Relaxed structures from a DFT study of AlMeCl2 adsorbed on bare CoSi2(111), ending in a Si-Co-Si trilayer

They can include metastable forms and reference structures, such as a clean host or a free molecule. Learned potentials proposed many of the starting structures, and made any amorphous part.

A slab (AlCCl2Co27H3Si54), relaxed in r2SCAN+rVV10 with the first 27 atoms held:
88
Lattice="11.2586 0 0 -5.6293 9.7502 0 0 0 29" pbc="T T F"
Si 0 0 5
Si 3.753 0 5
Si 7.506 0 5
Si -1.876 3.25 5
Si 1.876 3.25 5
Si 5.629 3.25 5
Si -3.753 6.5 5
Si 0 6.5 5
Si 3.753 6.5 5
Co 0 2.167 5.766
Co 3.753 2.167 5.766
Co 7.506 2.167 5.766
Co -1.876 5.417 5.766
Co 1.876 5.417 5.766
Co 5.629 5.417 5.766
Co -3.753 8.667 5.766
Co 0 8.667 5.766
Co 3.753 8.667 5.766
Si 1.876 1.083 6.532
Si 5.629 1.083 6.532
Si 9.382 1.083 6.532
Si 0 4.333 6.532
Si 3.753 4.333 6.532
Si 7.506 4.333 6.532
Si -1.876 7.583 6.532
Si 1.876 7.583 6.532
Si 5.629 7.583 6.532
Si 3.764 2.168 8.049
Si 7.517 2.16 8.037
Si -1.885 5.408 8.043
Si 1.883 5.424 8.041
Si 5.633 5.425 8.037
Si 0.013 8.662 8.041
Si 3.748 8.66 8.032
Si -0.012 2.158 8.051
Si -3.762 8.654 8.05
Co 5.647 1.081 8.842
Co 9.385 1.069 8.841
Co -0.003 4.332 8.844
Co 3.765 4.34 8.841
Co 7.502 4.326 8.828
Co -1.875 7.574 8.845
Co 1.878 7.578 8.847
Co 5.624 7.586 8.841
Co 1.872 1.076 8.861
Si 1.879 3.258 9.541
Si -1.864 9.742 9.544
Si 5.637 3.248 9.625
Si 9.38 3.239 9.595
Si 0.008 6.499 9.628
Si 3.755 6.504 9.64
Si 7.499 6.495 9.597
Si 1.886 9.74 9.641
Si 5.626 9.742 9.652
Si 5.665 1.085 11.13
Si 9.377 1.061 11.129
Si -0.006 4.343 11.148
Si 3.782 4.348 11.129
Si 7.506 4.324 11.116
Si -1.861 7.556 11.149
Si 1.877 7.573 11.13
Si 5.616 7.576 11.13
Si 1.854 1.058 11.179
Co 1.881 3.246 11.807
Co -1.87 9.741 11.812
Co 9.385 3.233 11.877
Co 5.647 3.252 11.927
Co -0.002 6.489 11.936
Co 3.759 6.499 11.947
Co 7.499 6.499 11.879
Co 1.886 9.743 11.949
Co 5.616 9.734 12.013
Si 3.772 2.171 12.467
Si 1.889 5.417 12.546
Si 0.013 8.666 12.548
Si -0.003 2.179 12.552
Si 7.515 2.164 12.581
Si -1.894 5.4 12.557
Si 5.636 5.417 12.581
Si -3.739 8.647 12.557
Si 3.729 8.645 12.576
Al 5.606 9.734 14.408
Cl 0.285 2.255 14.841
Cl -3.536 8.86 14.846
H 4.409 8.025 15.881
C 4.518 9.112 15.894
H 3.515 9.546 15.86
H 4.976 9.394 16.847

A slab (AlCCl2Co27H3Si54), relaxed in r2SCAN+rVV10 with the first 27 atoms held:
88
Lattice="11.2586 0 0 -5.6293 9.7502 0 0 0 29" pbc="T T F"
Si 0 0 5
Si 3.753 0 5
Si 7.506 0 5
Si -1.876 3.25 5
Si 1.876 3.25 5
Si 5.629 3.25 5
Si -3.753 6.5 5
Si 0 6.5 5
Si 3.753 6.5 5
Co 0 2.167 5.766
Co 3.753 2.167 5.766
Co 7.506 2.167 5.766
Co -1.876 5.417 5.766
Co 1.876 5.417 5.766
Co 5.629 5.417 5.766
Co -3.753 8.667 5.766
Co 0 8.667 5.766
Co 3.753 8.667 5.766
Si 1.876 1.083 6.532
Si 5.629 1.083 6.532
Si 9.382 1.083 6.532
Si 0 4.333 6.532
Si 3.753 4.333 6.532
Si 7.506 4.333 6.532
Si -1.876 7.583 6.532
Si 1.876 7.583 6.532
Si 5.629 7.583 6.532
Si 3.763 2.16 8.032
Si 7.5 2.162 8.04
Si -1.88 5.419 8.048
Si 5.624 5.41 8.037
Si -3.75 8.675 8.037
Si 0 8.674 8.04
Si 3.767 8.659 8.043
Si 0.015 2.155 8.051
Si 1.894 5.409 8.051
Co 1.89 1.086 8.841
Co 5.636 1.079 8.847
Co 9.389 1.074 8.845
Co 3.757 4.32 8.841
Co 7.498 4.332 8.841
Co -1.88 7.591 8.84
Co 1.888 7.582 8.845
Co 5.641 7.577 8.829
Co 0.013 4.326 8.862
Si 9.378 3.241 9.543
Si 0.005 6.508 9.543
Si 3.76 0.004 9.64
Si 7.507 -0.001 9.628
Si 5.629 3.241 9.64
Si -3.752 6.499 9.625
Si 3.763 6.489 9.597
Si -5.615 9.746 9.598
Si 1.889 3.242 9.653
Si 1.905 1.077 11.13
Si 5.645 1.074 11.13
Si 9.384 1.058 11.148
Si 3.772 4.313 11.13
Si 7.486 4.336 11.128
Si -1.888 7.6 11.128
Si 1.899 7.595 11.148
Si 5.645 7.575 11.117
Si 0.039 4.311 11.18
Co -1.869 3.243 11.81
Co 0.01 6.498 11.81
Co 0.019 -0.001 11.879
Co 3.759 0 11.947
Co 5.632 3.244 11.946
Co 3.763 6.484 11.879
Co 7.502 6.503 11.925
Co 1.892 9.741 11.937
Co 1.902 3.235 12.014
Si 7.501 2.167 12.548
Si -1.886 5.423 12.469
Si -0.003 8.67 12.549
Si -0.004 2.148 12.554
Si 3.787 2.147 12.575
Si 1.891 5.43 12.555
Si 5.63 5.415 12.579
Si -3.751 8.668 12.58
Si 3.78 8.651 12.558
Al 1.91 3.231 14.409
Cl -0.208 2.358 14.844
Cl 1.604 5.5 14.845
H 3.117 1.521 15.871
C 2.996 2.607 15.895
H 3.994 3.053 15.872
H 2.527 2.875 16.846

A slab (AlCCl2Co27H3Si54), relaxed in r2SCAN+rVV10 with the first 27 atoms held:
88
Lattice="11.2586 0 0 -5.6293 9.7502 0 0 0 29" pbc="T T F"
Si 0 0 5
Si 3.753 0 5
Si 7.506 0 5
Si -1.876 3.25 5
Si 1.876 3.25 5
Si 5.629 3.25 5
Si -3.753 6.5 5
Si 0 6.5 5
Si 3.753 6.5 5
Co 0 2.167 5.766
Co 3.753 2.167 5.766
Co 7.506 2.167 5.766
Co -1.876 5.417 5.766
Co 1.876 5.417 5.766
Co 5.629 5.417 5.766
Co -3.753 8.667 5.766
Co 0 8.667 5.766
Co 3.753 8.667 5.766
Si 1.876 1.083 6.532
Si 5.629 1.083 6.532
Si 9.382 1.083 6.532
Si 0 4.333 6.532
Si 3.753 4.333 6.532
Si 7.506 4.333 6.532
Si -1.876 7.583 6.532
Si 1.876 7.583 6.532
Si 5.629 7.583 6.532
Si 3.763 2.16 8.031
Si 7.499 2.162 8.04
Si -1.88 5.418 8.048
Si 5.623 5.41 8.037
Si -3.75 8.675 8.037
Si 0 8.674 8.04
Si 3.766 8.658 8.042
Si 0.015 2.155 8.051
Si 1.893 5.409 8.051
Co 1.89 1.085 8.841
Co 5.636 1.079 8.847
Co 9.389 1.073 8.845
Co 3.757 4.32 8.841
Co 7.497 4.332 8.841
Co -1.88 7.59 8.84
Co 1.887 7.582 8.845
Co 5.64 7.577 8.829
Co 0.012 4.326 8.862
Si 9.377 3.241 9.541
Si 0.005 6.508 9.544
Si 3.76 0.004 9.64
Si 5.628 3.241 9.64
Si -3.752 6.499 9.625
Si 3.763 6.489 9.597
Si -5.615 9.746 9.598
Si 1.877 9.749 9.628
Si 1.889 3.242 9.654
Si 1.904 1.076 11.13
Si 5.645 1.073 11.13
Si 9.383 1.057 11.148
Si 3.772 4.312 11.13
Si 7.485 4.336 11.128
Si -1.888 7.599 11.128
Si 1.899 7.594 11.148
Si 5.644 7.575 11.117
Si 0.039 4.31 11.18
Co -1.871 3.242 11.808
Co 0.01 6.497 11.812
Co 3.759 -0.001 11.947
Co 5.632 3.244 11.947
Co 3.762 6.484 11.879
Co 7.501 6.502 11.925
Co -5.611 9.749 11.88
Co 1.892 9.74 11.937
Co 1.901 3.234 12.014
Si 7.501 2.167 12.547
Si -1.886 5.422 12.468
Si -0.003 8.669 12.549
Si -0.005 2.147 12.554
Si 3.786 2.146 12.576
Si 1.891 5.429 12.555
Si 5.629 5.414 12.579
Si -3.751 8.667 12.58
Si 3.78 8.651 12.558
Al 1.905 3.227 14.409
Cl -0.219 2.368 14.842
Cl 1.616 5.497 14.847
H 3.084 1.499 15.871
C 2.98 2.587 15.897
H 3.984 3.017 15.879
H 2.511 2.86 16.847

A slab (AlCCl2Co27H3Si54), relaxed in r2SCAN+rVV10 with the first 27 atoms held:
88
Lattice="11.2586 0 0 -5.6293 9.7502 0 0 0 29" pbc="T T F"
Si 0 0 5
Si 3.753 0 5
Si 7.506 0 5
Si -1.876 3.25 5
Si 1.876 3.25 5
Si 5.629 3.25 5
Si -3.753 6.5 5
Si 0 6.5 5
Si 3.753 6.5 5
Co 0 2.167 5.766
Co 3.753 2.167 5.766
Co 7.506 2.167 5.766
Co -1.876 5.417 5.766
Co 1.876 5.417 5.766
Co 5.629 5.417 5.766
Co -3.753 8.667 5.766
Co 0 8.667 5.766
Co 3.753 8.667 5.766
Si 1.876 1.083 6.532
Si 5.629 1.083 6.532
Si 9.382 1.083 6.532
Si 0 4.333 6.532
Si 3.753 4.333 6.532
Si 7.506 4.333 6.532
Si -1.876 7.583 6.532
Si 1.876 7.583 6.532
Si 5.629 7.583 6.532
Si -0.016 2.185 8.043
Si 3.772 2.185 8.042
Si 7.507 2.18 8.02
Si -1.877 5.416 8.026
Si 1.878 5.426 8.039
Si 5.634 5.417 8.026
Si -3.75 8.644 8.048
Si 0.014 8.659 8.039
Si 3.743 8.659 8.039
Co 1.88 1.087 8.803
Co 5.653 1.082 8.83
Co 9.364 1.082 8.83
Co 7.508 4.34 8.831
Co -0.003 4.358 8.863
Co 3.762 4.357 8.863
Co -1.854 7.566 8.867
Co 1.88 7.57 8.911
Co 5.615 7.566 8.866
Si -0.002 0.003 9.588
Si 3.76 0.003 9.588
Si 1.879 3.252 9.605
Si 5.642 3.254 9.624
Si 9.376 3.255 9.623
Si -3.749 6.493 9.641
Si 7.509 -0.001 9.667
Si 0.001 6.496 9.705
Si 3.76 6.496 9.704
Si 1.882 1.083 11.083
Si 5.654 1.125 11.096
Si 9.366 1.127 11.096
Si -0.021 4.338 11.148
Si 3.784 4.337 11.149
Si 7.51 4.328 11.108
Si -1.882 7.567 11.152
Si 1.882 7.585 11.181
Si 5.645 7.567 11.15
Co 0.01 0.02 11.87
Co 3.75 0.018 11.871
Co 1.88 3.225 11.9
Co 5.64 3.242 11.935
Co 9.379 3.244 11.934
Co -3.75 6.513 11.957
Co 0.013 6.508 12.098
Co 3.749 6.509 12.097
Co 1.88 9.744 12.079
Si 1.88 5.293 12.497
Si -0.059 8.778 12.471
Si 3.818 8.78 12.473
Si -0.001 2.153 12.567
Si 3.757 2.154 12.568
Si 7.51 2.201 12.619
Si -1.944 5.355 12.588
Si 5.702 5.354 12.588
Si -3.752 8.704 12.555
Al 1.878 9.108 14.347
Cl 0.14 7.39 14.435
Cl 3.629 7.398 14.433
C 7.515 0.123 16.121
H 6.629 0.745 16.276
H 8.392 0.761 16.257
H 1.902 9.105 16.898

A slab (AlCCl2Co27H3Si54), relaxed in r2SCAN+rVV10 with the first 27 atoms held:
88
Lattice="11.2586 0 0 -5.6293 9.7502 0 0 0 29" pbc="T T F"
Si 0 0 5
Si 3.753 0 5
Si 7.506 0 5
Si -1.876 3.25 5
Si 1.876 3.25 5
Si 5.629 3.25 5
Si -3.753 6.5 5
Si 0 6.5 5
Si 3.753 6.5 5
Co 0 2.167 5.766
Co 3.753 2.167 5.766
Co 7.506 2.167 5.766
Co -1.876 5.417 5.766
Co 1.876 5.417 5.766
Co 5.629 5.417 5.766
Co -3.753 8.667 5.766
Co 0 8.667 5.766
Co 3.753 8.667 5.766
Si 1.876 1.083 6.532
Si 5.629 1.083 6.532
Si 9.382 1.083 6.532
Si 0 4.333 6.532
Si 3.753 4.333 6.532
Si 7.506 4.333 6.532
Si -1.876 7.583 6.532
Si 1.876 7.583 6.532
Si 5.629 7.583 6.532
Si -0.002 2.168 8.038
Si 3.747 2.169 8.041
Si 7.51 2.168 8.04
Si -1.855 5.405 8.038
Si 1.874 5.417 8.038
Si 5.623 5.412 8.048
Si -3.752 8.675 8.048
Si 0 8.662 8.04
Si 3.749 8.668 8.039
Co 5.628 1.084 8.843
Co 9.379 1.083 8.838
Co 0.02 4.322 8.842
Co 7.519 4.336 8.83
Co -1.872 7.571 8.831
Co 1.875 7.586 8.839
Co 5.625 7.585 8.839
Co 1.877 1.098 8.869
Co 3.74 4.325 8.869
Si -0.003 0.004 9.614
Si 7.505 0 9.624
Si -1.864 3.249 9.628
Si 5.638 3.251 9.569
Si -3.753 6.5 9.612
Si 0.006 6.489 9.628
Si 3.747 6.5 9.615
Si -1.873 9.742 9.571
Si 1.88 3.248 9.691
Si 5.622 1.087 11.148
Si 9.366 1.081 11.124
Si 0.013 4.326 11.124
Si 7.534 4.344 11.116
Si -1.871 7.554 11.117
Si 1.871 7.598 11.125
Si 5.626 7.585 11.13
Si 1.879 1.109 11.182
Si 3.731 4.317 11.183
Co 5.644 3.268 11.831
Co -1.885 9.729 11.833
Co 7.488 0.01 11.928
Co 11.248 0.008 11.903
Co -1.863 3.26 11.927
Co -3.747 6.497 11.91
Co -0.002 6.484 11.927
Co 3.74 6.504 11.904
Co 1.868 3.254 12.091
Si 7.527 2.183 12.536
Si 5.631 5.435 12.525
Si -0.004 8.641 12.538
Si -3.767 8.656 12.526
Si -0.043 2.157 12.559
Si -1.88 5.418 12.593
Si 1.863 5.458 12.56
Si 3.743 8.672 12.572
Si 3.799 2.14 12.682
Al 1.79 3.295 14.419
H 5.229 1.316 14.518
C 4.286 1.871 14.522
H 4.459 2.813 15.048
H 3.553 1.269 15.065
Cl 0.821 1.854 15.646
Cl 2.54 4.854 15.655

A slab (AlCCl2Co27H3Si54), relaxed in r2SCAN+rVV10 with the first 27 atoms held:
88
Lattice="11.2586 0 0 -5.6293 9.7502 0 0 0 29" pbc="T T F"
Si 0 0 5
Si 3.753 0 5
Si 7.506 0 5
Si -1.876 3.25 5
Si 1.876 3.25 5
Si 5.629 3.25 5
Si -3.753 6.5 5
Si 0 6.5 5
Si 3.753 6.5 5
Co 0 2.167 5.766
Co 3.753 2.167 5.766
Co 7.506 2.167 5.766
Co -1.876 5.417 5.766
Co 1.876 5.417 5.766
Co 5.629 5.417 5.766
Co -3.753 8.667 5.766
Co 0 8.667 5.766
Co 3.753 8.667 5.766
Si 1.876 1.083 6.532
Si 5.629 1.083 6.532
Si 9.382 1.083 6.532
Si 0 4.333 6.532
Si 3.753 4.333 6.532
Si 7.506 4.333 6.532
Si -1.876 7.583 6.532
Si 1.876 7.583 6.532
Si 5.629 7.583 6.532
Si -0.009 2.146 8.046
Si 7.511 2.167 8.026
Si -1.887 5.422 8.04
Si 1.893 5.433 8.046
Si 5.641 5.415 8.027
Si -3.782 8.642 8.038
Si 0.021 8.669 8.04
Si 3.756 8.668 8.028
Si 3.78 2.175 8.051
Co 1.884 1.059 8.818
Co 9.371 1.074 8.849
Co 0.008 4.333 8.834
Co 7.509 4.329 8.836
Co -1.886 7.595 8.819
Co 5.653 1.081 8.858
Co 3.771 4.359 8.872
Co 1.907 7.588 8.886
Co 5.6 7.561 8.862
Si 1.887 3.234 9.526
Si 3.767 0.001 9.621
Si 5.64 3.247 9.644
Si 9.374 3.241 9.62
Si -0.005 6.511 9.56
Si 7.502 6.498 9.621
Si 5.624 9.737 9.617
Si 3.757 6.503 9.727
Si 1.883 9.748 9.675
Si 1.895 1.056 11.107
Si 5.657 1.079 11.15
Si 9.37 1.087 11.133
Si -0.047 4.307 11.132
Si 7.522 4.34 11.113
Si -1.883 7.584 11.102
Si 3.761 4.359 11.165
Si 1.889 7.577 11.178
Si 5.629 7.563 11.155
Co 1.863 3.238 11.787
Co -0.012 6.483 11.824
Co 9.371 3.239 11.928
Co 5.628 3.254 11.943
Co -3.739 6.514 11.919
Co -5.612 9.747 11.908
Co -1.861 9.742 11.919
Co 1.883 9.735 12.072
Co 3.78 6.525 12.158
Si 0.004 2.158 12.531
Si 3.735 2.162 12.508
Si 1.812 5.367 12.531
Si 7.506 2.212 12.612
Si -1.878 5.418 12.564
Si 5.736 5.385 12.581
Si -0.031 8.615 12.566
Si -3.735 8.677 12.585
Si 3.811 8.747 12.566
H 3.711 6.482 13.972
C 2.76 5.848 14.093
Al 7.299 0.188 14.405
H 3.11 4.96 14.62
H 2.149 6.486 14.733
Cl 3.276 9.145 15.58
Cl 5.774 0.874 15.69

A slab (AlCCl2Co27H3Si54), relaxed in rev-vdW-DF2 with the first 27 atoms held:
88
Lattice="11.3464 0 0 -5.6732 9.8263 0 0 0 29.2262" pbc="T T F"
Si 0 0 5.039
Si 3.782 0 5.039
Si 7.564 0 5.039
Si -1.891 3.275 5.039
Si 1.891 3.275 5.039
Si 5.673 3.275 5.039
Si -3.782 6.551 5.039
Si 0 6.551 5.039
Si 3.782 6.551 5.039
Co 0 2.184 5.811
Co 3.782 2.184 5.811
Co 7.565 2.184 5.811
Co -1.891 5.459 5.811
Co 1.891 5.459 5.811
Co 5.673 5.459 5.811
Co -3.782 8.735 5.811
Co 0 8.735 5.811
Co 3.782 8.735 5.811
Si 1.891 1.091 6.583
Si 5.673 1.091 6.583
Si 9.455 1.091 6.583
Si 0 4.367 6.583
Si 3.782 4.367 6.583
Si 7.564 4.367 6.583
Si -1.891 7.642 6.583
Si 1.891 7.642 6.583
Si 5.673 7.642 6.583
Si -0.014 2.176 8.114
Si 3.793 2.185 8.112
Si 7.578 2.177 8.099
Si -1.901 5.449 8.103
Si 1.899 5.465 8.104
Si 5.679 5.469 8.099
Si -3.791 8.72 8.114
Si 0.013 8.731 8.104
Si 3.778 8.727 8.094
Co 1.884 1.083 8.928
Co 5.692 1.092 8.913
Co 9.459 1.075 8.914
Co -0.005 4.367 8.912
Co 3.797 4.375 8.913
Co 7.56 4.359 8.9
Co -1.889 7.631 8.913
Co 1.893 7.638 8.92
Co 5.666 7.646 8.914
Si 1.894 3.283 9.625
Si -1.879 9.818 9.627
Si 5.682 3.274 9.716
Si 9.453 3.264 9.684
Si 0.008 6.55 9.714
Si 7.559 6.545 9.685
Si 3.785 6.554 9.727
Si 1.9 9.817 9.728
Si 5.671 9.818 9.745
Si 5.708 1.095 11.223
Si 9.454 1.068 11.224
Si -0.004 4.382 11.233
Si 3.813 4.381 11.223
Si 7.569 4.361 11.21
Si -1.87 7.615 11.233
Si 1.889 7.631 11.223
Si 5.661 7.639 11.224
Si 1.872 1.069 11.263
Co 1.895 3.272 11.908
Co -1.884 9.817 11.911
Co 5.693 3.278 12.036
Co 9.463 3.258 11.983
Co 0 6.541 12.041
Co 7.561 6.555 11.985
Co 3.788 6.55 12.05
Co 1.901 9.819 12.051
Co 5.665 9.814 12.132
Si 3.798 2.187 12.612
Si 0.004 2.203 12.678
Si 7.575 2.182 12.718
Si -1.906 5.445 12.701
Si 1.902 5.458 12.689
Si 5.682 5.462 12.717
Si -3.759 8.719 12.682
Si 0.009 8.735 12.691
Si 3.758 8.713 12.704
Al 5.652 9.811 14.552
Cl 0.288 2.259 15.012
Cl -3.573 8.939 15.018
H 4.409 8.073 15.978
C 4.526 9.167 16.014
H 3.522 9.617 15.974
H 4.982 9.432 16.982

A slab (AlCCl2Co27H3Si54), relaxed in vdW-DF2 with the first 27 atoms held:
88
Lattice="11.6053 0 0 -5.8027 10.0505 0 0 0 29.8932" pbc="T T F"
Si 0 0 5.154
Si 3.869 0 5.154
Si 7.737 0 5.154
Si -1.934 3.35 5.154
Si 1.934 3.35 5.154
Si 5.802 3.35 5.154
Si -3.869 6.7 5.154
Si 0 6.7 5.154
Si 3.869 6.7 5.154
Co 0 2.234 5.944
Co 3.869 2.234 5.944
Co 7.737 2.234 5.944
Co -1.934 5.584 5.944
Co 1.934 5.584 5.944
Co 5.802 5.584 5.944
Co -3.869 8.934 5.944
Co 0 8.934 5.944
Co 3.869 8.934 5.944
Si 1.934 1.116 6.733
Si 5.802 1.116 6.733
Si 9.671 1.116 6.733
Si 0 4.466 6.733
Si 3.869 4.466 6.733
Si 7.737 4.466 6.733
Si -1.934 7.817 6.733
Si 1.934 7.817 6.733
Si 5.802 7.817 6.733
Si -0.004 2.216 8.293
Si 3.873 2.219 8.295
Si 7.749 2.223 8.29
Si -1.946 5.582 8.283
Si 1.948 5.586 8.287
Si 5.814 5.614 8.28
Si -3.862 8.912 8.277
Si 0.005 8.924 8.281
Si 3.871 8.918 8.27
Co 1.927 1.089 9.139
Co 5.812 1.106 9.128
Co 9.684 1.089 9.136
Co -0.003 4.463 9.117
Co 3.894 4.473 9.113
Co 7.726 4.471 9.111
Co -1.93 7.805 9.116
Co 1.94 7.81 9.121
Co 5.808 7.84 9.131
Si 1.944 3.35 9.823
Si 9.665 3.343 9.88
Si 0.006 6.703 9.944
Si -1.924 10.033 9.941
Si 5.814 3.342 9.951
Si -3.87 6.702 9.964
Si 3.883 6.705 9.96
Si -5.799 10.049 10.039
Si 1.938 10.037 9.967
Si 1.934 1.069 11.528
Si 5.819 1.094 11.505
Si 9.675 1.072 11.512
Si 0.006 4.483 11.511
Si 3.913 4.476 11.491
Si 7.74 4.473 11.485
Si -1.905 7.787 11.482
Si 1.936 7.792 11.484
Si 5.811 7.836 11.501
Co 1.954 3.335 12.142
Co 9.681 3.328 12.214
Co 5.824 3.346 12.31
Co -3.867 6.709 12.327
Co 0.01 6.685 12.312
Co 3.894 6.7 12.323
Co -1.935 10.015 12.298
Co 1.946 10.017 12.332
Co 0.002 0.004 12.524
Si 3.893 2.219 12.967
Si 7.741 2.217 13.013
Si 0.016 2.265 12.981
Si -1.943 5.578 13.024
Si 1.957 5.585 12.992
Si 3.859 8.907 13.032
Si 5.814 5.572 13.056
Si -3.858 8.916 13.054
Si 0.004 8.927 13.064
Al -0.024 0.152 15.105
Cl 0.221 2.566 15.318
H 9.147 0.341 15.981
Cl -3.939 9.475 16.007
C 4.246 9.859 16.296
H 4.007 8.793 16.354
H 10.309 0.148 17.305

A slab (AlCCl2Co27H3Si54), relaxed in rev-vdW-DF2 with the first 27 atoms held:
88
Lattice="11.3464 0 0 -5.6732 9.8263 0 0 0 29.2262" pbc="T T F"
Si 0 0 5.039
Si 3.782 0 5.039
Si 7.564 0 5.039
Si -1.891 3.275 5.039
Si 1.891 3.275 5.039
Si 5.673 3.275 5.039
Si -3.782 6.551 5.039
Si 0 6.551 5.039
Si 3.782 6.551 5.039
Co 0 2.184 5.811
Co 3.782 2.184 5.811
Co 7.565 2.184 5.811
Co -1.891 5.459 5.811
Co 1.891 5.459 5.811
Co 5.673 5.459 5.811
Co -3.782 8.735 5.811
Co 0 8.735 5.811
Co 3.782 8.735 5.811
Si 1.891 1.091 6.583
Si 5.673 1.091 6.583
Si 9.455 1.091 6.583
Si 0 4.367 6.583
Si 3.782 4.367 6.583
Si 7.564 4.367 6.583
Si -1.891 7.642 6.583
Si 1.891 7.642 6.583
Si 5.673 7.642 6.583
Si -0.007 2.185 8.098
Si 3.776 2.178 8.111
Si 7.589 2.181 8.112
Si -1.884 5.457 8.085
Si 1.884 5.465 8.103
Si 5.685 5.476 8.11
Si -3.785 8.721 8.104
Si 0.008 8.718 8.104
Si 3.787 8.733 8.096
Co 1.879 1.079 8.933
Co 5.685 1.082 8.919
Co 9.471 1.081 8.936
Co -0.012 4.372 8.896
Co 3.786 4.373 8.917
Co 7.589 4.377 8.9
Co -1.889 7.621 8.896
Co 1.901 7.642 8.921
Co 5.672 7.653 8.933
Si 1.882 3.279 9.645
Si 5.691 3.28 9.618
Si -1.89 9.807 9.633
Si -1.883 3.269 9.718
Si 0.007 6.549 9.71
Si -3.781 6.554 9.716
Si 3.787 6.556 9.734
Si 1.906 9.819 9.728
Si 5.673 9.819 9.766
Si -0.009 4.39 11.196
Si 7.609 4.385 11.207
Si -1.871 7.605 11.198
Si 1.889 7.626 11.227
Si 5.671 7.652 11.244
Si 1.873 1.083 11.272
Si 5.677 1.081 11.258
Si 9.476 1.081 11.25
Si 3.786 4.361 11.255
Co 1.875 3.284 11.916
Co 5.709 3.288 11.885
Co -1.897 9.796 11.906
Co -1.871 3.278 12.035
Co -0.001 6.543 12.035
Co -3.771 6.555 12.037
Co 1.901 9.817 12.046
Co 3.786 6.542 12.058
Co 5.668 9.814 12.178
Si 7.573 2.194 12.649
Si 0.023 2.233 12.704
Si 3.794 2.186 12.698
Si 1.882 5.447 12.698
Si -1.888 5.461 12.744
Si 5.69 5.454 12.664
Si -3.748 8.713 12.676
Si -0.011 8.726 12.684
Si 3.755 8.695 12.739
Al 11.121 0.174 14.528
C 3.897 2.218 14.594
H 4.832 1.737 14.921
H 3.884 3.261 14.944
H 3.045 1.676 15.028
Cl -4.277 9.218 15.705
Cl 9.598 0.931 15.802

A slab (AlCCl2Co27H3Si54), relaxed in vdW-DF2 with the first 27 atoms held:
88
Lattice="11.6053 0 0 -5.8027 10.0505 0 0 0 29.8932" pbc="T T F"
Si 0 0 5.154
Si 3.869 0 5.154
Si 7.737 0 5.154
Si -1.934 3.35 5.154
Si 1.934 3.35 5.154
Si 5.802 3.35 5.154
Si -3.869 6.7 5.154
Si 0 6.7 5.154
Si 3.869 6.7 5.154
Co 0 2.234 5.944
Co 3.869 2.234 5.944
Co 7.737 2.234 5.944
Co -1.934 5.584 5.944
Co 1.934 5.584 5.944
Co 5.802 5.584 5.944
Co -3.869 8.934 5.944
Co 0 8.934 5.944
Co 3.869 8.934 5.944
Si 1.934 1.116 6.733
Si 5.802 1.116 6.733
Si 9.671 1.116 6.733
Si 0 4.466 6.733
Si 3.869 4.466 6.733
Si 7.737 4.466 6.733
Si -1.934 7.817 6.733
Si 1.934 7.817 6.733
Si 5.802 7.817 6.733
Si -0.006 2.242 8.277
Si 3.858 2.223 8.298
Si 7.77 2.232 8.299
Si -1.924 5.581 8.256
Si 1.922 5.587 8.283
Si 5.821 5.603 8.294
Si -3.865 8.914 8.283
Si 0.003 8.908 8.286
Si 3.873 8.93 8.277
Co 5.818 1.102 9.124
Co -0.017 4.476 9.099
Co 3.872 4.476 9.122
Co 7.77 4.481 9.103
Co -1.932 7.785 9.1
Co 1.942 7.813 9.126
Co 5.805 7.83 9.15
Co 1.915 1.099 9.152
Co 9.697 1.104 9.152
Si 5.824 3.356 9.804
Si -1.93 10.025 9.838
Si 1.923 3.357 9.851
Si 0.005 6.697 9.949
Si -1.925 3.346 9.952
Si -3.865 6.7 9.958
Si 3.873 6.707 9.968
Si 1.954 10.04 9.953
Si 5.8 10.038 10.026
Si 5.812 1.091 11.542
Si 9.704 1.099 11.526
Si -0.01 4.498 11.453
Si 3.866 4.46 11.536
Si 7.792 4.483 11.47
Si -1.913 7.769 11.459
Si 1.927 7.791 11.487
Si 5.798 7.831 11.521
Si 1.891 1.091 11.565
Co 5.841 3.361 12.112
Co 1.908 3.351 12.164
Co -1.945 10.015 12.154
Co -1.905 3.35 12.314
Co -3.86 6.697 12.327
Co -0.004 6.689 12.323
Co 3.869 6.689 12.339
Co 1.954 10.03 12.316
Co 5.785 10.026 12.536
Si 7.74 2.244 12.939
Si 3.884 2.234 12.966
Si 0.027 2.282 13.031
Si 1.926 5.565 13.011
Si 5.813 5.571 12.97
Si -3.83 8.901 12.985
Si -0.013 8.928 13
Si -1.937 5.582 13.066
Si 3.841 8.879 13.07
Al 11.3 0.302 14.931
C 3.985 2.273 14.881
H 4.911 1.796 15.213
H 3.975 3.309 15.229
H 3.139 1.74 15.317
Cl 9.63 0.993 16.096
Cl -4.509 9.747 16.245
